Relaxed crystal structures

CaCe2ThN4 (I4/mmm), relaxed in r2SCAN:
{"group": "I4/mmm", "cell": {"a": 5.085, "c": 10.3}, "sites": [["Ca", "2a", 0, 0, 0], ["Ce", "4d", 0, 0.5, 0.25], ["Th", "2b", 0, 0, 0.5], ["N", "4c", 0, 0.5, 0], ["N", "4e", 0, 0, 0.2617]]}

CaCe2ThN4 (Cmmm), relaxed in r2SCAN:
{"group": "Cmmm", "cell": {"a": 7.206, "b": 10.226, "c": 3.64}, "sites": [["Ca", "2a", 0, 0, 0], ["Th", "2b", 0.5, 0, 0], ["Ce", "4f", 0.25, 0.25, 0.5], ["N", "4h", 0.2655, 0, 0.5], ["N", "4i", 0, 0.2561, 0]]}
